Relaxed surfaces of Ni13Pd2 (P-1)

Miller indices refer to the conventional cell with roughly a = 6.1 Å, b = 6.1 Å, c = 6.1 Å, alpha = 116.7°, beta = 116.9°, gamma = 91.4°. A slab's termination, or an adsorbate's site, needn't be the most stable one. Unless it was free, the lattice is the bulk crystal's, which may come from another functional.

A (-111) slab (52 Ni and 8 Pd atoms, net moment 42.3 μB), relaxed in r2SCAN with the first 24 atoms held:
60
Lattice="6.3341 0 0 -0.3829 8.4562 0 0 0 26.7492" pbc="T T F"
Ni 5.188 3.46 11.036
Ni 4.392 6.152 11.338
Pd 5.041 0.526 11.587
Ni 3.147 2.173 11.609
Ni 2.395 8.095 11.919
Ni 1.081 1.161 12.34
Ni 0.029 7.256 12.383
Ni 1.234 3.516 12.497
Ni 1.903 5.878 12.454
Ni 5.871 5.039 12.918
Ni 5.502 2.504 13.228
Pd 3.609 4.152 13.25
Ni 3.874 6.981 13.499
Ni 3.461 1.218 13.801
Ni 5.894 0.3 14.008
Ni 1.61 7.838 14.215
Ni 1.196 2.074 14.518
Pd 1.462 4.903 14.766
Ni 5.903 6.551 14.789
Ni 5.533 4.016 15.099
Ni 3.836 5.539 15.519
Ni 5.042 1.799 15.634
Ni 3.167 3.178 15.562
Ni 3.99 7.894 15.677
Ni 3.971 6.725 7.445
Ni 3.951 0.779 7.622
Ni 5.817 8.389 7.646
Ni 1.837 7.662 7.971
Ni 1.591 1.611 8.201
Pd 2.072 4.847 8.277
Ni -0.039 6.233 8.429
Ni 6.163 3.754 8.681
Ni 3.586 2.89 9.049
Ni 5.529 1.577 9.244
Ni 4.397 5.138 9.219
Ni 4.494 7.582 9.437
Ni 3.137 0.704 9.771
Ni 2.393 6.601 10.053
Pd 0.471 8.263 10.109
Ni 1.148 2.612 10.283
Ni 0.389 5.23 10.593
Ni 2.76 4.361 10.778
Ni 2.704 0.972 16.13
Pd 0.439 0.098 16.354
Ni 1.934 6.875 16.393
Ni 0.656 2.886 16.737
Ni -0.128 5.679 16.965
Ni 2.272 4.629 17.169
Ni 4.662 3.884 17.318
Pd 4.635 0.667 17.945
Ni 3.852 6.499 17.852
Ni 2.781 2.379 18.056
Ni 1.961 8.303 18.274
Ni 0.635 1.408 18.587
Ni 5.994 7.458 18.591
Ni 1.479 6.081 18.824
Ni 0.939 3.682 18.97
Ni 5.136 2.764 19.226
Ni 5.586 5.231 19.183
Pd 3.281 4.463 19.475

A (01-1) slab (39 Ni and 6 Pd atoms, net moment 31.3 μB), relaxed in r2SCAN with the first 19 atoms held:
45
Lattice="6.049 0 0 2.9118 5.678 0 0 0 28.8487" pbc="T T F"
Pd 4.63 3.852 11.51
Ni 8.213 4.449 11.792
Ni 2.763 2.176 12.098
Ni 6.274 5.582 12.404
Pd 0.895 0.501 12.686
Ni 4.863 1.827 13.143
Ni 6.822 3.202 13.437
Ni 3.431 3.774 13.783
Ni 7.794 5.322 14.154
Ni 2.842 1.598 14.495
Ni 5.446 4.931 14.659
Ni 6.543 1.207 15.001
Ni 4.857 2.755 15.371
Ni 7.515 3.327 15.718
Ni 3.425 4.703 16.012
Pd 4.481 0.351 16.469
Ni 2.015 0.947 16.75
Ni 5.525 4.353 17.056
Ni 6.124 2.08 17.363
Pd 6.81 4.076 7.42
Ni 3.179 3.418 7.662
Ni 5.671 0.166 7.811
Ni 4.722 5.056 8.422
Ni 3.579 1.048 8.457
Ni 1.273 1.803 8.512
Ni 5.188 2.759 8.952
Ni 6.794 4.608 9.824
Ni 2.836 3.061 9.854
Ni 3.062 5.561 9.981
Ni 2.27 0.652 10.395
Ni 4.549 1.276 10.76
Ni 6.705 2.43 10.939
Pd 3.669 2.688 17.795
Ni 7.668 4.108 18.066
Ni 3.711 5.325 18.341
Ni 3.291 0.201 18.793
Ni 1.608 1.918 19.062
Ni 5.604 3.485 19.356
Ni 5.456 0.996 19.738
Ni 2.8 4.052 20.157
Ni 1.611 0.038 20.581
Ni 3.407 1.753 20.605
Ni 6.823 5.05 20.887
Pd 7.038 2.524 21.326
Ni 4.747 3.531 21.45

A (210) slab (65 Ni and 10 Pd atoms, net moment 53 μB), relaxed in r2SCAN:
75
Lattice="6.0789 0 0 2.6964 13.4313 0 0 0 24.7482" pbc="T T F"
Ni 0.831 3.889 7.549
Pd 4.981 1.402 7.734
Ni 4.405 8.962 7.862
Ni 2.873 0.204 7.978
Ni 3.206 3.351 8.024
Ni 4.887 5.189 8.036
Ni 6.336 7.252 8.138
Pd 2.342 5.745 8.239
Ni 3.218 12.998 8.277
Ni 2.621 10.607 8.39
Ni 4.903 11.414 8.613
Ni 1.325 1.816 8.722
Ni 6.485 9.731 8.691
Ni 2.267 8.286 8.947
Ni 5.41 3.307 9.18
Ni 4.272 7.037 9.248
Ni 7.106 12.204 9.26
Ni 1.639 3.887 9.822
Ni 3.48 2.152 10.023
Ni 2.329 0.024 10.167
Ni 6.039 5.581 10.24
Pd 4.128 9.413 10.244
Ni 6.387 8.03 10.332
Ni 3.276 11.88 10.337
Pd 5.58 0.827 10.36
Ni 3.825 4.737 10.471
Ni 2.22 6.523 10.648
Ni 7.668 10.186 10.694
Ni 5.612 11.353 11.041
Ni 1.56 1.944 11.382
Ni 5.696 3.309 11.42
Ni 4.399 7.149 11.569
Ni 7.672 12.278 11.926
Ni 2.372 8.485 12.084
Pd 1.619 4.486 12.238
Ni 3.378 0.565 12.315
Ni 3.626 2.942 12.322
Ni 6.66 6.821 12.374
Ni 3.614 10.7 12.426
Ni 3.863 13.077 12.433
Pd 5.621 9.156 12.51
Ni 4.868 5.157 12.665
Ni 5.648 1.364 12.823
Ni 2.841 6.493 13.179
Ni 7.624 10.332 13.329
Ni 5.68 11.698 13.367
Ni 1.628 2.289 13.707
Ni 5.651 3.456 14.054
Ni 5.021 7.119 14.1
Ni 3.416 8.905 14.277
Ni 3.964 1.762 14.411
Ni 6.933 5.612 14.416
Pd 7.739 12.815 14.388
Pd 3.113 4.229 14.504
Ni 7.28 8.061 14.509
Ni 2.215 0.186 14.581
Ni 3.761 11.49 14.726
Ni 5.602 9.755 14.927
Ni 6.213 1.438 15.488
Ni 2.969 6.605 15.5
Ni 7.91 10.335 15.568
Ni 4.973 5.356 15.802
Ni 5.915 11.826 16.026
Ni 2.338 2.228 16.135
Ni 6.835 3.911 16.058
Ni 4.619 3.035 16.358
Ni 4.022 0.644 16.471
Pd 4.898 7.897 16.509
Ni 6.984 6.39 16.61
Ni 2.353 8.453 16.712
Ni 4.034 10.291 16.724
Ni 1.671 0.007 16.77
Ni 2.835 4.68 16.886
Pd 8.338 12.24 17.015
Ni 6.41 9.753 17.199

A (01-2) slab (52 Ni and 8 Pd atoms, net moment 42.6 μB), relaxed in r2SCAN:
60
Lattice="6.049 0 0 3.0609 10.4331 0 0 0 24.4416" pbc="T T F"
Ni 4.377 5.693 7.427
Ni 3.777 8.348 7.503
Ni 3.96 3.27 7.6
Ni 3.86 0.839 7.728
Ni 6.199 4.023 7.722
Ni 6.896 6.247 7.661
Pd 7.389 8.722 7.846
Ni 6.055 0.061 8.234
Pd 1.758 2.046 8.17
Ni 2.339 4.598 8.522
Ni 5.264 9.789 8.786
Ni 5.243 7.362 8.883
Ni 5.395 2.139 9.043
Ni 2.844 6.822 9.095
Ni 4.793 4.687 9.433
Ni 4.146 0.224 9.924
Ni 6.868 5.885 9.993
Ni 3.359 2.736 10.078
Ni 3.249 8.966 10.1
Ni 6.956 8.255 10.22
Ni 1.034 0.844 10.316
Pd 6.987 3.41 10.515
Ni 2.876 5.033 10.865
Pd 4.803 6.687 11.223
Ni 5.275 9.414 11.271
Ni 5.148 1.745 11.462
Ni 2.317 7.168 11.67
Ni 4.9 4.129 11.774
Ni 2.895 1.168 11.858
Ni 7.872 9.681 12.007
Ni 6.912 5.307 12.435
Ni 2.78 3.387 12.583
Ni 0.774 0.425 12.667
Ni 6.418 7.819 12.772
Ni 6.576 2.809 12.98
Ni 3.461 5.574 13.171
Pd 3.933 8.3 13.219
Ni 5.859 9.955 13.577
Pd 4.736 1.145 13.927
Ni 4.641 3.711 14.125
Ni 7.828 6.733 14.221
Ni 5.487 6.022 14.342
Ni 2.315 1.818 14.363
Ni 7.916 9.103 14.448
Ni 1.529 4.331 14.517
Ni 3.942 10.3 15.008
Ni 5.891 8.166 15.346
Ni 6.328 2.415 15.399
Ni 3.493 7.626 15.558
Ni 3.471 5.198 15.656
Ni 6.397 10.389 15.919
Ni 5.669 4.494 16.208
Pd 3.917 2.509 16.271
Pd 7.396 6.266 16.595
Ni 5.525 0.532 16.719
Ni 1.814 3.716 16.713
Ni 1.714 1.284 16.841
Ni 7.889 8.741 16.78
Ni 4.959 6.64 16.938
Ni 4.359 9.295 17.014

A (-112) slab (65 Ni and 10 Pd atoms, net moment 53.4 μB), relaxed in r2SCAN:
75
Lattice="8.4649 0 0 -3.9622 9.8079 0 0 0 24.3995" pbc="T T F"
Ni 0.873 2.669 7.399
Ni -1.807 5.63 7.605
Ni 3.189 2.06 7.723
Ni 0.823 7.795 7.676
Pd 4.359 8.314 7.803
Ni 7.776 1.019 8.042
Ni 1.617 0.369 8.095
Pd 4.785 4.078 8.129
Ni 0.464 5.423 8.112
Ni -1.537 7.893 8.279
Ni 5.547 1.67 8.399
Ni -1.082 3.442 8.602
Ni 2.212 4.024 8.707
Ni 2.583 6.563 8.72
Ni -0.06 9.797 8.695
Ni 2.299 9.192 9.076
Ni 5.046 6.426 9.211
Ni 0.892 2.154 9.636
Ni -1.182 5.657 9.823
Ni 4.584 9.464 9.981
Pd 3.752 2.369 10.106
Pd 0.487 7.677 10.089
Ni 7 1.58 10.2
Ni 3.588 5.021 10.275
Ni 5.799 3.929 10.429
Ni 1.197 5.327 10.419
Ni 2.321 0.338 10.519
Ni -2.064 7.796 10.515
Ni 3.36 7.446 10.839
Ni 4.847 0.223 10.968
Ni -0.406 3.663 11.078
Ni 1.956 3.396 11.552
Ni 5.244 6.108 11.795
Ni 2.973 9.604 11.925
Pd 0.468 1.425 12.112
Ni 5.814 2.049 12.085
Ni 4.216 3.822 12.2
Ni -3.286 8.674 12.2
Ni -0.709 8.778 12.199
Ni 2.619 5.595 12.314
Pd -0.5 6.219 12.288
Ni 1.497 7.848 12.475
Ni 3.189 1.536 12.605
Ni 6.476 4.248 12.848
Ni 0.374 3.981 13.321
Ni 3.585 7.421 13.432
Ni 5.072 0.198 13.56
Ni -2.353 7.306 13.881
Ni -1.931 9.656 13.884
Ni 7.235 2.317 13.981
Ni 2.633 3.715 13.97
Ni 4.844 2.623 14.124
Ni 1.432 6.064 14.2
Pd 4.68 5.275 14.293
Pd 3.983 9.775 14.311
Ni -0.114 7.988 14.418
Ni 1.149 1.987 14.577
Ni -0.925 5.49 14.764
Ni 3.386 1.218 15.189
Ni 2.171 8.26 15.324
Ni 5.849 1.081 15.679
Ni 6.22 3.62 15.693
Ni 4.53 7.655 15.704
Ni 1.049 4.203 15.797
Ni 2.885 5.974 16
Ni -2.458 9.559 16.12
Ni -0.497 2.221 16.287
Pd 3.647 3.566 16.27
Ni -1.649 7.275 16.305
Ni 0.656 6.625 16.358
Pd 0.111 9.137 16.596
Ni 5.243 5.584 16.676
Ni 3.647 9.657 16.724
Ni 1.775 2.014 16.794
Ni -0.906 4.975 17.001

A (21-2) slab (65 Ni and 10 Pd atoms, net moment 52.5 μB), relaxed in r2SCAN with the first 25 atoms held:
75
Lattice="6.3341 0 0 2.3152 10.6235 0 0 0 26.7263" pbc="T T F"
Ni 4.373 6.96 11.179
Ni 0.706 1.277 11.286
Ni 2.286 3.179 11.571
Ni 2.338 9.516 11.875
Ni 6.286 5.571 11.994
Ni 3.138 1.059 12.202
Ni 2.306 7.17 12.409
Ni 6.254 3.226 12.528
Ni 6.306 9.563 12.833
Ni 5.571 0.841 13.117
Ni 4.219 5.782 13.224
Ni 4.335 8.139 13.363
Pd 3.992 3.134 13.471
Pd 1.845 4.826 13.463
Ni 3.817 10.444 13.57
Ni 1.617 2.177 13.71
Ni 6.599 7.118 13.817
Ni 8.18 9.02 14.101
Ni 5.916 4.734 14.406
Ni 3.53 0.789 14.525
Ni 2.698 6.9 14.732
Ni 5.885 2.388 14.94
Ni 5.814 9.067 15.058
Ni 3.55 4.781 15.363
Ni 5.131 6.682 15.648
Ni 2.455 10.598 7.253
Ni 5.521 6.153 7.437
Ni 3.087 2.148 7.578
Ni 3.076 8.442 7.79
Ni 1.05 4.732 8.174
Ni 4.862 10.323 8.169
Pd 0.79 2.103 8.427
Pd 4.957 3.776 8.365
Ni 7.536 7.012 8.501
Ni 4.812 1.091 8.602
Ni 7.124 9.325 8.604
Ni 3.48 6.061 8.784
Ni 5.111 7.994 8.885
Ni 2.735 3.665 9.331
Ni 2.77 10.378 9.474
Ni 5.822 5.822 9.666
Ni 2.731 1.317 9.874
Ni 2.717 8.023 10.014
Ni 6.713 3.73 10.292
Ni 1.963 5.617 10.581
Ni 6.988 10.566 10.688
Ni 4.763 2.298 10.812
Pd 6.739 7.9 10.941
Pd 4.619 9.58 10.955
Ni 4.236 4.591 11.074
Ni 1.461 0.986 15.744
Ni 1.605 3.351 15.86
Pd 5.438 0.067 15.964
Pd 3.532 8.977 16.002
Ni 7.408 5.64 16.116
Ni 7.465 7.985 16.24
Ni 3.866 2.333 16.339
Ni 5.453 4.229 16.645
Ni 5.437 10.529 16.926
Ni 3.11 6.607 17.045
Ni 6.34 2.131 17.267
Ni 3.096 4.27 17.601
Ni 5.36 8.181 17.583
Ni 3.05 10.589 18.034
Ni 2.361 1.887 18.138
Ni 7.341 9.283 18.217
Ni 7.334 6.901 18.319
Ni 4.63 0.933 18.436
Pd 5.054 5.861 18.489
Pd 7.2 4.179 18.567
Ni 3.139 8.265 18.664
Ni 4.786 3.217 18.767
Ni 5.068 10.048 19.093
Ni 2.737 5.796 19.313
Ni 6.642 1.798 19.493
